Relaxed surfaces of Rb2Cu2TiS4 (P42/mcm)

Miller indices refer to the conventional cell with roughly a = 5.6 Å, c = 13.2 Å. A slab's termination, or an adsorbate's site, needn't be the most stable one. Unless it was free, the lattice is the bulk crystal's, which may come from another functional.

A (001) slab (4 Cu, 4 Rb, 8 S and 2 Ti atoms), relaxed in r2SCAN:
18
Lattice="5.5906 0 0 0 5.5906 0 0 0 29.1929" pbc="T T F"
Rb 1.561 4.03 8.396
S 1.339 1.317 10
S 4.274 4.252 10
Cu 2.801 0.015 11.281
Ti 5.582 0.009 11.271
Cu 5.575 2.789 11.281
S 4.254 1.337 12.55
S 1.335 4.256 12.534
Rb 1.458 1.458 14.596
Rb 4.132 4.132 14.596
S 1.337 4.254 16.643
S 4.256 1.335 16.659
Cu 0.015 2.801 17.912
Ti 0.009 5.582 17.922
Cu 2.789 5.575 17.912
S 1.317 1.339 19.193
S 4.252 4.274 19.193
Rb 4.03 1.561 20.797

A (001) slab (4 Cu, 4 Rb, 8 S and 2 Ti atoms), relaxed in r2SCAN with the first 7 atoms held:
18
Lattice="5.5906 0 0 0 5.5906 0 0 0 27.1386" pbc="T T F"
Rb 4.131 1.46 12.542
Rb 1.46 4.131 12.542
S 1.334 1.334 14.596
S 4.256 4.256 14.596
Ti 0 0 15.865
Cu 2.795 0 15.865
Cu 0 2.795 15.865
S 4.228 1.363 8.221
S 1.363 4.228 8.221
Cu 2.795 0 9.321
Cu 0 2.795 9.321
Ti 0 0 9.366
S 1.344 1.344 10.655
S 4.246 4.246 10.655
S 4.261 1.33 17.186
S 1.33 4.261 17.186
Rb 1.459 1.459 18.989
Rb 4.131 4.131 18.989

A (100) slab (16 Cu, 16 Rb, 32 S and 8 Ti atoms), relaxed in r2SCAN:
72
Lattice="11.1812 0 0 0 13.2929 0 0 0 27.0812" pbc="T T F"
Cu 0 3.323 8.333
Cu 0 9.97 8.333
Rb 4.267 0 9.091
Rb 6.914 6.646 9.091
Rb 9.605 0 9.253
Rb 1.576 6.646 9.253
S 1.357 2.034 9.422
S 6.987 2.041 9.43
S 4.194 4.606 9.43
S 9.824 4.613 9.422
S 4.194 8.687 9.43
S 9.824 8.68 9.422
S 1.357 11.259 9.422
S 6.987 11.252 9.43
Ti 5.591 3.323 10.649
Ti 5.591 9.97 10.649
Ti 0 3.323 10.848
Cu 8.389 3.279 10.778
Cu 2.792 3.368 10.778
Cu 2.792 9.925 10.778
Ti 0 9.97 10.848
Cu 8.389 10.014 10.778
S 4.266 2.036 12.017
S 6.915 4.611 12.017
S 6.915 8.682 12.017
S 4.266 11.257 12.017
S 9.853 2.056 12.145
S 1.328 4.59 12.145
S 1.328 8.703 12.145
S 9.853 11.237 12.145
Rb 1.495 0 12.233
Rb 7.027 0 12.159
Rb 4.154 6.646 12.159
Rb 9.686 6.646 12.233
Cu 5.591 3.323 13.459
Cu 5.591 9.97 13.459
Cu 0 3.323 13.622
Cu 0 9.97 13.622
Rb 4.095 0 14.848
Rb 7.086 6.646 14.848
Rb 9.745 0 14.923
S 6.919 2.056 14.936
S 4.263 4.59 14.936
Rb 1.436 6.646 14.923
S 4.263 8.703 14.936
S 6.919 11.237 14.936
S 1.324 2.036 15.064
S 9.857 4.611 15.064
S 9.857 8.682 15.064
S 1.324 11.257 15.064
Ti 5.591 3.323 16.233
Ti 5.591 9.97 16.233
Cu 8.382 3.279 16.304
Cu 2.799 3.368 16.304
Cu 2.799 9.925 16.304
Cu 8.382 10.014 16.304
Ti 0 3.323 16.433
Ti 0 9.97 16.433
S 4.234 2.034 17.659
S 9.784 2.041 17.651
S 1.397 4.606 17.651
S 6.948 4.613 17.659
S 1.397 8.687 17.651
S 6.948 8.68 17.659
S 4.234 11.259 17.659
S 9.784 11.252 17.651
Rb 7.167 0 17.829
Rb 4.014 6.646 17.829
Rb 1.323 0 17.99
Rb 9.858 6.646 17.99
Cu 5.591 3.323 18.748
Cu 5.591 9.97 18.748
